Relaxed structures from a DFT study of O on C's site at the stacking fault (4,1) on (0001) in SiC (P63mc); 4H polytype

They can include metastable forms, forms that only their symmetry keeps from distorting, and reference structures, such as a clean host or a free molecule. Many lattices were held, and may come from another functional. Learned potentials proposed many of the starting structures, and made any amorphous part.

A periodic cell with the fault and a point defect at one site (107 C, 1 O and 108 Si atoms), relaxed in r2SCAN:
216
Lattice="9.2277 -5.3276 0 0 10.6552 0 0 0 22.6585" pbc="T T T"
Si 7.689 -2.663 0.007
Si 0 -0.001 0.009
Si 3.077 -0.003 0.011
Si 6.153 -0.001 0.009
Si 1.537 2.664 0.011
Si 4.617 2.665 0.011
Si 7.692 2.664 0.007
Si -0.001 5.328 0.007
Si 3.077 5.328 0.009
Si 6.154 5.328 0.007
Si 1.539 7.989 0.007
Si 4.615 7.989 0.007
C 4.614 -2.664 1.893
C 7.69 -2.664 1.893
C 0.001 0 1.895
C 3.076 0 1.895
C 6.152 0 1.894
C 1.538 2.664 1.895
C 4.614 2.664 1.896
C 7.69 2.664 1.893
C 0 5.328 1.893
C 3.076 5.328 1.894
C 6.152 5.328 1.893
C 1.538 7.991 1.893
Si 6.152 -3.552 2.522
Si 1.538 -0.888 2.523
Si 4.615 -0.888 2.523
Si 7.69 -0.888 2.522
Si 0 1.776 2.523
Si 3.076 1.776 2.524
Si 6.153 1.776 2.523
Si 1.538 4.44 2.523
Si 4.615 4.44 2.523
Si 7.69 4.44 2.522
Si 0 7.104 2.522
Si 3.076 7.104 2.522
C 6.152 -3.551 4.401
C 1.537 -0.888 4.403
C 4.614 -0.888 4.403
C 7.69 -0.888 4.402
C -0.001 1.776 4.403
C 3.076 1.776 4.403
C 6.152 1.776 4.403
C 1.538 4.44 4.403
C 4.614 4.441 4.403
C 7.689 4.44 4.402
C 0 7.104 4.401
C 3.076 7.104 4.402
Si 7.689 -4.44 5.038
Si 3.076 -1.775 5.038
Si 6.153 -1.776 5.038
Si 1.538 0.888 5.038
Si 4.614 0.888 5.038
Si 7.691 0.888 5.038
Si 0 3.552 5.038
Si 3.076 3.552 5.038
Si 6.151 3.552 5.038
Si 9.227 3.551 5.037
Si 1.538 6.217 5.038
Si 4.614 6.217 5.038
C 3.075 -1.774 6.923
C 6.153 -1.777 6.924
C 1.538 0.888 6.924
C 4.613 0.888 6.924
C 7.691 0.887 6.924
C 0.001 3.551 6.924
C 3.075 3.552 6.924
C 6.15 3.551 6.923
C 9.225 3.551 6.924
C 1.538 6.218 6.924
C 4.613 6.218 6.924
C 7.687 6.215 6.924
Si 6.151 -3.552 7.554
Si 9.226 -3.554 7.551
Si 4.616 -0.888 7.551
Si 7.691 -0.889 7.553
Si 3.075 1.776 7.554
Si 6.153 1.774 7.551
Si 1.539 4.442 7.551
Si 4.612 4.442 7.551
Si 7.688 4.439 7.553
Si 0 7.104 7.555
Si 3.076 7.106 7.553
Si 1.535 9.767 7.551
C 6.151 -3.552 9.439
C 9.224 -3.555 9.43
C 4.618 -0.889 9.43
C 7.692 -0.89 9.435
C 3.075 1.775 9.437
C 6.155 1.772 9.43
C 1.539 4.444 9.43
C 4.612 4.444 9.43
C 7.686 4.438 9.435
C 0 7.103 9.439
C 3.075 7.107 9.435
C 1.533 9.766 9.43
Si 4.612 -2.662 10.066
Si 7.692 -2.664 10.066
Si 3.076 -0.011 10.054
Si 6.154 -0.002 10.062
Si 1.528 2.669 10.054
Si 4.623 2.669 10.054
Si 7.687 2.663 10.066
Si 0.001 5.325 10.066
Si 3.076 5.33 10.062
Si 6.15 5.325 10.066
Si 9.225 5.326 10.061
Si 1.539 7.993 10.066
C 0.005 0.002 11.944
C 3.076 -0.032 11.925
C 6.148 0.001 11.944
C 1.511 2.679 11.925
C 4.641 2.679 11.925
C 3.076 5.322 11.944
C 7.684 -2.664 11.956
C 9.224 0.003 11.956
C 7.695 2.664 11.956
C 6.155 5.331 11.956
C 1.536 7.985 11.956
C 4.615 7.986 11.956
Si 7.696 -4.44 12.57
Si 6.147 -1.772 12.57
Si 9.222 -1.773 12.561
Si 1.576 0.909 12.563
Si 4.576 0.909 12.563
Si 7.683 0.888 12.57
Si 3.076 3.507 12.563
Si 6.158 3.554 12.561
Si 1.54 6.208 12.57
Si 4.612 6.209 12.57
Si 0.004 8.884 12.57
Si 3.076 8.872 12.561
Si 3.076 1.775 14.441
C 3.076 -1.774 14.47
C 6.153 -1.78 14.472
C 1.48 0.853 14.467
C 4.672 0.853 14.466
C 7.692 0.887 14.472
C 0.003 3.549 14.47
C 6.149 3.549 14.47
C 3.076 3.618 14.467
C 1.537 6.216 14.472
C 4.616 6.216 14.472
C 7.688 6.214 14.472
C 0 8.876 14.472
Si 9.227 -3.558 15.088
Si 4.619 -0.888 15.088
Si 7.688 -0.888 15.087
Si 6.153 1.769 15.087
Si 1.542 4.442 15.087
Si 4.61 4.442 15.087
Si 7.692 4.439 15.087
Si 0 7.102 15.079
Si 3.076 7.1 15.087
Si 6.152 7.102 15.079
Si 1.533 9.767 15.088
C 1.564 -0.865 16.997
C 4.589 -0.865 16.997
C 7.688 -0.888 16.994
C 0.035 1.784 16.997
C 6.118 1.784 16.997
C 1.547 4.404 16.997
C 4.606 4.404 16.997
C 7.693 4.439 16.994
C 0.001 7.102 16.99
C 3.077 7.099 16.994
C 6.153 7.102 16.99
O 3.076 1.774 17.274
Si 7.696 -4.442 17.623
Si 6.15 -1.773 17.623
Si 9.221 -1.773 17.633
Si 7.685 0.886 17.623
Si 6.16 3.554 17.633
Si 1.541 6.21 17.623
Si 4.612 6.209 17.623
Si 0.003 8.883 17.623
Si 3.077 8.869 17.633
Si 1.504 0.866 17.667
Si 4.65 0.866 17.667
Si 3.076 3.591 17.666
C 7.693 -4.439 19.517
C 6.15 -1.776 19.517
C 9.226 -1.776 19.524
C 1.54 0.888 19.528
C 4.614 0.887 19.528
C 7.688 0.888 19.517
C 3.077 3.549 19.528
C 6.156 3.552 19.524
C 1.539 6.212 19.517
C 4.615 6.212 19.517
C 0.003 8.879 19.517
C 3.077 8.875 19.524
Si 6.153 -3.553 20.143
Si 7.687 -0.887 20.148
Si 7.694 4.441 20.148
Si 0.001 7.102 20.143
Si 3.077 7.098 20.148
Si 9.221 -3.548 20.155
Si 4.614 -0.898 20.155
Si 3.077 1.775 20.165
Si 6.16 1.78 20.155
Si 1.531 4.443 20.155
Si 4.623 4.443 20.155
Si 1.539 9.757 20.155
C 6.153 -3.552 22.027
C 1.539 -0.888 22.032
C 4.615 -0.888 22.032
C 7.689 -0.888 22.029
C 0.001 1.776 22.032
C 3.077 1.775 22.036
C 6.153 1.776 22.032
C 1.539 4.439 22.032
C 4.615 4.439 22.032
C 7.692 4.44 22.029
C 0.001 7.103 22.027
C 3.077 7.101 22.029

A periodic cell with the fault and a point defect at one site (107 C, 1 O and 108 Si atoms), relaxed in r2SCAN:
216
Lattice="9.2277 -5.3276 0 0 10.6552 0 0 0 22.6585" pbc="T T T"
Si 7.667 -2.67 0.017
Si 3.057 -0.01 0.006
Si 6.135 -0.007 0
Si 9.213 -0.015 0.001
Si 1.52 2.652 0.006
Si 4.596 2.652 0.001
Si 7.673 2.653 0.002
Si 3.062 5.315 0
Si 6.134 5.318 0.002
Si 9.21 5.317 0.013
Si 1.521 7.974 0.017
Si 4.594 7.986 0.001
C 7.673 -2.669 1.906
C 3.064 -0.007 1.9
C 6.14 -0.006 1.895
C 9.217 -0.011 1.896
C 1.527 2.656 1.9
C 4.603 2.657 1.896
C 7.678 2.655 1.897
C 3.065 5.319 1.895
C 6.139 5.321 1.897
C 9.215 5.319 1.905
C 1.525 7.979 1.906
C 4.6 7.986 1.896
Si 9.215 -3.558 2.523
Si 4.603 -0.894 2.521
Si 7.677 -0.894 2.522
Si 3.066 1.769 2.521
Si 6.141 1.769 2.52
Si 9.216 1.766 2.523
Si 1.528 4.432 2.521
Si 4.603 4.432 2.52
Si 7.678 4.432 2.522
Si 3.065 7.095 2.522
Si 6.138 7.097 2.523
Si 1.527 9.759 2.523
C 9.221 -3.556 4.41
C 4.608 -0.892 4.408
C 7.683 -0.892 4.41
C 3.069 1.771 4.409
C 6.145 1.771 4.408
C 9.22 1.77 4.41
C 1.532 4.435 4.408
C 4.607 4.435 4.408
C 7.682 4.435 4.409
C 3.07 7.098 4.41
C 6.144 7.098 4.41
C 1.531 9.762 4.41
Si 6.146 -1.78 5.039
Si 9.222 -1.78 5.038
Si 1.532 0.884 5.039
Si 4.608 0.884 5.038
Si 7.684 0.884 5.04
Si 3.071 3.547 5.038
Si 6.146 3.548 5.039
Si 9.222 3.547 5.039
Si 1.532 6.211 5.039
Si 4.608 6.211 5.04
Si 7.684 6.211 5.04
Si 3.07 8.875 5.039
C 6.15 -1.778 6.932
C 1.536 0.886 6.933
C 4.613 0.887 6.932
C 7.689 0.886 6.932
C -0.001 3.549 6.932
C 9.226 3.55 6.934
C 3.075 3.55 6.932
C 6.152 3.551 6.933
C 1.536 6.214 6.932
C 4.612 6.214 6.932
C 7.688 6.214 6.934
C 3.074 8.879 6.932
Si 4.613 -0.889 7.555
Si 7.69 -0.89 7.554
Si -0.001 1.774 7.556
Si 3.075 1.775 7.555
Si 6.152 1.775 7.554
Si 9.227 1.774 7.556
Si 1.538 4.438 7.555
Si 4.614 4.439 7.555
Si 7.69 4.439 7.559
Si 3.075 7.104 7.554
Si 6.151 7.102 7.556
Si 1.537 9.766 7.556
C 6.154 -3.551 9.445
C 1.541 -0.887 9.445
C 4.617 -0.886 9.443
C 7.696 -0.889 9.44
C 0.003 1.776 9.445
C 3.08 1.777 9.443
C 6.157 1.777 9.441
C 1.542 4.44 9.443
C 4.619 4.442 9.441
C 7.696 4.442 9.45
C 0.003 7.104 9.445
C 3.078 7.108 9.44
Si 4.617 -2.661 10.068
Si 7.693 -2.664 10.07
Si 0.008 0.004 10.078
Si 3.078 0.001 10.068
Si 6.16 0 10.061
Si 1.541 2.664 10.068
Si 4.62 2.667 10.063
Si 7.695 2.666 10.072
Si 0.005 5.327 10.068
Si 3.081 5.333 10.062
Si 6.157 5.33 10.072
Si 1.541 7.993 10.07
C 6.168 -0.001 11.945
C 4.623 2.668 11.95
C 3.084 5.34 11.946
C 4.619 -2.658 11.957
C 7.696 -2.663 11.958
C 0.015 0.008 11.976
C 3.084 0.003 11.958
C 1.545 2.668 11.958
C 7.698 2.668 11.961
C 0.009 5.327 11.957
C 6.16 5.332 11.961
C 1.542 7.995 11.958
Si 7.698 -4.436 12.593
Si 3.079 -1.774 12.585
Si 6.159 -1.774 12.581
Si 1.557 0.898 12.599
Si 4.634 0.884 12.556
Si 7.701 0.89 12.581
Si 0.004 3.552 12.585
Si 3.084 3.57 12.557
Si 6.16 3.555 12.585
Si 1.545 6.22 12.581
Si 4.622 6.223 12.581
Si 0.008 8.884 12.593
C 4.65 0.878 14.434
C 3.086 3.585 14.436
C 7.704 -4.436 14.48
C 3.075 -1.773 14.472
C 6.159 -1.772 14.469
C 1.584 0.914 14.523
C 7.705 0.89 14.467
C 0.003 3.549 14.472
C 6.158 3.554 14.475
C 1.546 6.218 14.469
C 4.623 6.226 14.467
C 0.011 8.888 14.48
Si 3.161 1.823 14.982
Si 6.159 -3.545 15.107
Si 1.547 -0.881 15.134
Si 4.615 -0.891 15.084
Si 7.696 -0.886 15.105
Si 0.011 1.779 15.133
Si 6.176 1.777 15.102
Si 1.537 4.44 15.085
Si 7.698 4.444 15.111
Si 4.627 4.458 15.103
Si 0.01 7.105 15.107
Si 3.081 7.106 15.105
O 3.644 2.096 16.628
C 9.191 -3.564 17.014
C 6.132 -3.539 16.997
C 4.581 -0.864 16.975
C 7.686 -0.895 16.996
C 6.186 1.765 16.999
C 1.542 4.398 16.975
C 7.686 4.437 17.001
C 4.618 4.471 17.001
C 0.004 7.08 16.997
C 3.068 7.104 16.996
C 1.511 9.746 17.015
Si 6.139 -1.766 17.622
Si 9.216 -1.804 17.63
Si 4.632 0.894 17.598
Si 7.702 0.873 17.63
Si 9.219 3.538 17.635
Si 3.086 3.555 17.6
Si 6.154 3.553 17.622
Si 1.541 6.199 17.622
Si 4.606 6.231 17.63
Si 7.671 6.215 17.635
Si 3.046 8.884 17.63
Si 1.497 0.869 17.746
C 6.127 -1.781 19.514
C 9.208 -1.797 19.523
C 4.575 0.895 19.483
C 7.67 0.871 19.522
C 3.063 3.515 19.485
C 6.138 3.543 19.515
C 9.202 3.526 19.527
C 1.522 6.196 19.515
C 4.59 6.206 19.522
C 7.655 6.206 19.527
C 3.048 8.873 19.523
C 1.457 0.841 19.623
Si 4.586 -0.893 20.131
Si 7.67 -0.902 20.145
Si 3.023 1.745 20.136
Si 6.131 1.77 20.135
Si 9.208 1.756 20.148
Si 1.52 4.418 20.132
Si 4.598 4.424 20.136
Si 7.673 4.429 20.148
Si 3.055 7.093 20.145
Si 6.125 7.095 20.148
Si 9.182 -3.573 20.18
Si 1.497 9.738 20.18
C 4.595 -0.89 22.022
C 7.671 -0.899 22.032
C 3.059 1.765 22.03
C 6.132 1.766 22.024
C 9.212 1.76 22.035
C 1.527 4.423 22.022
C 4.597 4.427 22.024
C 7.673 4.43 22.034
C 3.057 7.092 22.032
C 6.131 7.097 22.034
C 9.197 -3.556 22.059
C 1.52 9.742 22.058

A periodic cell with the fault and a point defect at one site (107 C, 1 O and 108 Si atoms), relaxed in r2SCAN:
216
Lattice="9.2277 -5.3276 0 0 10.6552 0 0 0 22.6585" pbc="T T T"
Si 7.701 -2.676 0.002
Si 3.089 -0.011 0.005
Si 6.165 -0.012 0.011
Si 1.551 2.652 0.001
Si 4.627 2.652 0.006
Si 7.707 2.656 0.014
Si 1.552 7.982 0.001
Si 4.626 7.971 0.015
Si 0.012 10.646 -0.001
C 7.697 -2.672 1.896
C 0.008 -0.006 1.894
C 3.084 -0.005 1.898
C 6.161 -0.007 1.902
C 1.545 2.658 1.895
C 4.623 2.658 1.899
C 7.702 2.658 1.903
C 0.01 5.321 1.893
C 3.084 5.319 1.892
C 6.158 5.318 1.893
C 1.548 7.986 1.895
C 4.622 7.979 1.904
Si 1.546 -0.893 2.519
Si 4.622 -0.895 2.521
Si 7.699 -0.895 2.52
Si 0.008 1.77 2.518
Si 3.083 1.771 2.52
Si 6.161 1.77 2.521
Si 1.546 4.433 2.518
Si 4.621 4.433 2.52
Si 7.698 4.434 2.52
Si 0.01 7.097 2.52
Si 3.083 7.095 2.521
Si 6.16 7.094 2.521
C 6.157 -3.555 4.408
C 1.542 -0.89 4.406
C 4.618 -0.89 4.408
C 7.695 -0.89 4.407
C 0.004 1.774 4.406
C 3.08 1.774 4.407
C 6.157 1.774 4.408
C 1.542 4.438 4.406
C 4.618 4.438 4.407
C 7.694 4.439 4.407
C 0.005 7.101 4.407
C 3.08 7.101 4.408
Si 7.694 -4.441 5.038
Si 3.08 -1.777 5.036
Si 6.156 -1.777 5.037
Si 1.541 0.887 5.036
Si 4.618 0.887 5.037
Si 7.694 0.886 5.038
Si 0.004 3.551 5.037
Si 3.079 3.551 5.037
Si 6.156 3.551 5.037
Si 1.542 6.214 5.037
Si 4.618 6.214 5.037
Si 0.004 8.878 5.036
C 7.69 -4.437 6.93
C 3.077 -1.771 6.928
C 6.152 -1.773 6.931
C 1.538 0.892 6.929
C 4.615 0.891 6.93
C 7.69 0.891 6.931
C -0.001 3.555 6.931
C 3.076 3.556 6.93
C 6.152 3.554 6.93
C 1.538 6.219 6.93
C 4.614 6.219 6.93
C 0 8.882 6.93
Si 3.076 7.11 7.55
Si 6.152 -3.549 7.554
Si 9.227 -3.548 7.552
Si 1.538 -0.883 7.551
Si 4.614 -0.883 7.553
Si 7.688 -0.884 7.557
Si 3.076 1.78 7.552
Si 6.152 1.779 7.554
Si 1.537 4.445 7.552
Si 4.614 4.443 7.553
Si 7.689 4.443 7.553
Si 0 7.107 7.554
C 6.149 -3.545 9.442
C 9.222 -3.544 9.439
C 1.534 -0.878 9.439
C 4.611 -0.879 9.442
C 7.683 -0.879 9.447
C 3.072 1.784 9.44
C 6.149 1.783 9.443
C 9.225 1.784 9.442
C 1.533 4.45 9.439
C 4.61 4.448 9.441
C 7.685 4.445 9.441
C 3.073 7.117 9.434
Si 9.221 -5.32 10.062
Si 4.611 -2.654 10.065
Si 7.685 -2.656 10.07
Si 3.073 0.009 10.065
Si 6.144 0.01 10.075
Si 9.222 0.009 10.07
Si 1.532 2.674 10.06
Si 4.611 2.671 10.065
Si 7.687 2.671 10.069
Si 3.071 5.344 10.055
Si 6.148 5.334 10.068
Si 1.535 8.003 10.064
C 9.216 -5.318 11.948
C 1.531 2.677 11.947
C 3.068 5.356 11.936
C 4.61 -2.651 11.953
C 7.682 -2.653 11.958
C 3.068 0.011 11.954
C 6.137 0.015 11.972
C 9.217 0.012 11.96
C 4.607 2.676 11.955
C 7.684 2.672 11.958
C 6.146 5.336 11.958
C 1.532 8.008 11.951
Si 3.069 3.587 12.543
Si 7.683 -4.429 12.584
Si 3.073 -1.766 12.58
Si 6.145 -1.765 12.588
Si 9.22 -1.766 12.583
Si 1.524 0.896 12.561
Si 4.595 0.904 12.593
Si 7.679 0.9 12.594
Si 6.148 3.559 12.584
Si 9.221 3.564 12.58
Si 1.528 6.235 12.575
Si 4.609 6.231 12.576
C 1.521 0.894 14.447
C 3.067 3.615 14.412
C 7.685 -4.43 14.472
C 3.075 -1.768 14.465
C 6.143 -1.762 14.473
C 9.222 -1.768 14.473
C 4.565 0.917 14.516
C 7.669 0.9 14.483
C 6.147 3.555 14.473
C 9.222 3.567 14.467
C 1.523 6.242 14.46
C 4.61 6.232 14.465
Si 3.007 1.86 14.972
Si 6.151 -3.544 15.105
Si 9.222 -3.546 15.118
Si 1.541 -0.883 15.091
Si 4.604 -0.885 15.126
Si 7.681 -0.881 15.109
Si 6.124 1.781 15.135
Si 9.212 1.794 15.105
Si 7.684 4.447 15.105
Si 1.518 4.476 15.088
Si 4.615 4.457 15.075
Si 3.068 7.113 15.1
O 2.617 2.216 16.615
C 4.649 -0.971 17.004
C 1.568 -0.889 16.976
C 7.689 -0.899 16.999
C 0.043 1.749 17.013
C 6.094 1.744 17.023
C 9.207 1.795 16.995
C 4.602 4.418 16.97
C 7.682 4.424 16.996
C 1.498 4.51 16.985
C 3.074 7.09 16.992
C 6.174 7.069 16.995
Si 6.171 -1.814 17.632
Si 1.683 0.874 17.631
Si 7.665 0.882 17.633
Si 0 3.542 17.62
Si 6.14 3.518 17.63
Si 3.025 3.654 17.571
Si 4.619 6.206 17.619
Si 7.718 6.195 17.628
Si 1.515 6.25 17.627
Si 0.004 8.892 17.621
Si 3.096 8.859 17.624
Si 4.555 0.76 17.752
C 6.171 -1.806 19.525
C 1.567 0.883 19.52
C 7.71 0.874 19.525
C 0.009 3.539 19.513
C 3.081 3.508 19.455
C 6.163 3.528 19.521
C 1.551 6.205 19.518
C 4.625 6.194 19.511
C 7.708 6.195 19.521
C 0.017 8.871 19.514
C 3.095 8.866 19.52
C 4.676 0.835 19.62
Si 1.558 -0.899 20.138
Si 7.701 -0.903 20.145
Si 3.114 1.74 20.142
Si 0.017 1.763 20.138
Si 1.545 4.42 20.128
Si 4.625 4.415 20.124
Si 7.704 4.423 20.143
Si 0.015 7.094 20.144
Si 3.09 7.09 20.143
Si 6.169 7.079 20.145
Si 4.644 -0.926 20.18
Si 6.184 1.751 20.174
C 1.552 -0.896 22.027
C 7.701 -0.9 22.032
C 0.013 1.766 22.027
C 3.09 1.77 22.033
C 1.553 4.425 22.018
C 4.618 4.422 22.016
C 7.703 4.426 22.03
C 0.014 7.095 22.032
C 3.089 7.09 22.03
C 6.163 7.086 22.032
C 4.627 -0.915 22.057
C 6.175 1.77 22.054
Si 0.013 5.317 22.656
Si 3.086 5.315 22.655
Si 6.161 5.312 22.656

A periodic cell with the fault and a point defect at one site (107 C, 1 O and 108 Si atoms), relaxed in r2SCAN:
216
Lattice="9.2277 -5.3276 0 0 10.6552 0 0 0 22.6585" pbc="T T T"
Si 7.665 -2.649 0.01
Si 9.202 0.013 0.009
Si 1.519 2.674 0.002
Si 3.058 5.341 0.007
Si 6.134 5.342 0.008
Si 9.207 5.335 0.007
Si 1.516 7.998 0.008
C 4.603 -2.654 1.889
C 7.678 -2.656 1.899
C 3.066 0.006 1.889
C 6.14 0.006 1.888
C 9.214 0.006 1.899
C 1.529 2.668 1.894
C 4.603 2.669 1.889
C 7.675 2.668 1.889
C 3.067 5.334 1.897
C 6.143 5.336 1.898
C 9.217 5.331 1.897
C 1.526 7.994 1.898
Si 6.141 -3.545 2.52
Si 9.219 -3.547 2.519
Si 1.53 -0.884 2.518
Si 4.604 -0.881 2.516
Si 7.678 -0.882 2.52
Si 3.068 1.78 2.517
Si 6.141 1.78 2.516
Si 9.216 1.781 2.52
Si 1.529 4.444 2.519
Si 4.606 4.444 2.518
Si 7.68 4.443 2.519
Si 3.068 7.11 2.519
C 1.539 -0.889 4.405
C 4.614 -0.888 4.404
C 7.689 -0.888 4.406
C 0 1.775 4.405
C 3.076 1.775 4.404
C 6.151 1.775 4.404
C 1.538 4.439 4.405
C 4.614 4.439 4.405
C 7.69 4.438 4.405
C -0.001 7.104 4.406
C 3.077 7.103 4.405
C 6.151 7.103 4.406
Si 7.691 -4.441 5.037
Si 3.078 -1.778 5.037
Si 6.153 -1.777 5.036
Si 1.54 0.886 5.036
Si 4.615 0.886 5.036
Si 7.691 0.887 5.036
Si 0.003 3.549 5.035
Si 3.078 3.55 5.036
Si 6.154 3.55 5.037
Si 1.54 6.214 5.037
Si 4.615 6.214 5.037
Si 0.002 8.878 5.037
C 7.702 -4.446 6.93
C 6.163 -1.783 6.927
C 1.55 0.88 6.929
C 4.625 0.881 6.929
C 7.701 0.881 6.927
C 0.015 3.543 6.926
C 3.089 3.544 6.929
C 6.164 3.546 6.93
C 1.549 6.207 6.93
C 4.625 6.209 6.93
C 0.011 8.872 6.93
C 3.086 8.87 6.93
Si 7.706 -0.898 7.547
Si 6.164 -3.559 7.554
Si 4.626 -0.897 7.552
Si 0.015 1.767 7.555
Si 3.089 1.768 7.554
Si 6.165 1.769 7.552
Si 1.553 4.43 7.555
Si 4.627 4.432 7.555
Si 7.704 4.434 7.557
Si 0.012 7.095 7.554
Si 3.088 7.093 7.557
Si 1.55 9.758 7.555
C 6.173 -3.563 9.441
C 4.635 -0.902 9.438
C 7.719 -0.905 9.428
C 0.026 1.762 9.444
C 3.098 1.763 9.442
C 6.174 1.764 9.438
C 1.562 4.423 9.443
C 4.636 4.428 9.442
C 7.714 4.431 9.447
C 0.02 7.09 9.441
C 3.095 7.086 9.447
C 1.559 9.753 9.442
Si 6.185 -0.019 10.048
Si 7.717 -2.678 10.064
Si 0.029 -0.011 10.078
Si 3.097 -0.015 10.066
Si 1.564 2.648 10.076
Si 4.637 2.652 10.066
Si 7.712 2.652 10.069
Si 0.026 5.311 10.064
Si 3.099 5.308 10.078
Si 6.175 5.317 10.07
Si 1.558 7.976 10.07
Si 4.635 7.977 10.069
C 6.203 -0.03 11.919
C 7.726 -2.684 11.951
C 0.042 -0.011 11.973
C 3.108 -0.018 11.952
C 1.571 2.644 11.969
C 4.645 2.644 11.952
C 7.719 2.651 11.958
C 0.035 5.306 11.951
C 3.106 5.297 11.973
C 6.181 5.315 11.957
C 1.563 7.972 11.957
C 4.639 7.972 11.958
Si 4.671 0.854 12.535
Si 7.724 -4.456 12.584
Si 6.189 -1.799 12.566
Si 1.588 0.879 12.613
Si 7.728 0.867 12.566
Si 0.033 3.533 12.587
Si 3.108 3.512 12.613
Si 6.178 3.539 12.579
Si 1.569 6.194 12.584
Si 4.64 6.195 12.588
Si 0.031 8.866 12.588
Si 3.099 8.862 12.579
C 4.731 0.82 14.373
C 7.726 -4.458 14.47
C 6.196 -1.813 14.452
C 1.611 0.886 14.525
C 7.744 0.868 14.452
C 0.031 3.533 14.479
C 3.113 3.488 14.526
C 6.174 3.542 14.467
C 1.572 6.192 14.47
C 4.636 6.192 14.479
C 0.031 8.871 14.479
C 3.095 8.865 14.467
Si 1.565 -0.883 15.115
Si 4.661 -0.931 15.058
Si 7.715 -0.903 15.093
Si 0.033 1.762 15.118
Si 6.213 1.756 15.058
Si 1.566 4.417 15.118
Si 4.623 4.413 15.115
Si 7.709 4.428 15.101
Si 0.034 7.094 15.097
Si 3.095 7.092 15.101
Si 6.177 7.078 15.096
Si 3.272 1.662 15.15
C 4.627 -0.932 16.949
C 6.196 1.787 16.949
C 9.128 -3.536 17.007
C 7.67 -0.877 16.986
C 1.544 -0.814 17.013
C 9.222 1.816 16.991
C 4.553 4.397 17.013
C 7.664 4.449 16.997
C 1.474 4.517 17.007
C 3.055 7.121 16.997
C 6.114 7.087 16.991
Si 4.619 0.885 17.398
O 2.482 2.118 17.375
Si 3.072 -1.751 17.62
Si 6.142 -1.783 17.614
Si 9.188 -1.753 17.634
Si 7.69 0.9 17.614
Si 6.128 3.543 17.62
Si 9.21 3.582 17.63
Si 4.578 6.215 17.63
Si 7.627 6.217 17.63
Si 1.505 6.268 17.63
Si 1.365 0.933 17.721
Si 2.95 3.678 17.722
C 4.552 0.923 19.397
C 3.049 -1.759 19.512
C 6.126 -1.759 19.506
C 9.202 -1.762 19.528
C 7.662 0.901 19.506
C 6.123 3.566 19.511
C 9.198 3.567 19.521
C 1.506 6.243 19.524
C 4.585 6.233 19.522
C 7.65 6.229 19.524
C 1.474 0.889 19.567
C 3.043 3.606 19.567
Si 6.12 -3.532 20.145
Si 4.582 -0.851 20.098
Si 7.66 -0.871 20.14
Si 3.041 1.796 20.119
Si 6.104 1.784 20.098
Si 9.194 1.793 20.145
Si 7.659 4.452 20.145
Si 3.049 7.123 20.145
Si 9.179 -3.535 20.17
Si 1.499 4.473 20.17
Si 4.596 4.464 20.16
Si 1.507 9.769 20.16
C 6.129 -3.536 22.03
C 9.199 -3.538 22.046
C 4.592 -0.865 22.001
C 7.667 -0.875 22.028
C 3.055 1.787 22.013
C 6.12 1.782 22.001
C 9.202 1.787 22.031
C 1.512 4.457 22.045
C 4.599 4.455 22.039
C 7.667 4.451 22.03
C 3.054 7.117 22.03
C 1.517 9.772 22.039
Si 6.128 0.013 22.649
Si 4.593 -2.644 22.651
Si 3.058 0.012 22.652
Si 4.594 2.673 22.652
Si 7.662 2.671 22.651
